Relaxed crystal structures

Nb3SnC (Cmcm), relaxed in r2SCAN:
{"group": "Cmcm", "cell": {"a": 3.301, "b": 11.461, "c": 8.629}, "sites": [["Nb", "4c", 0, 0.0329, 0.25], ["Nb", "8f", 0, 0.3784, 0.0453], ["Sn", "4c", 0, 0.7412, 0.25], ["C", "4a", 0, 0, 0]]}
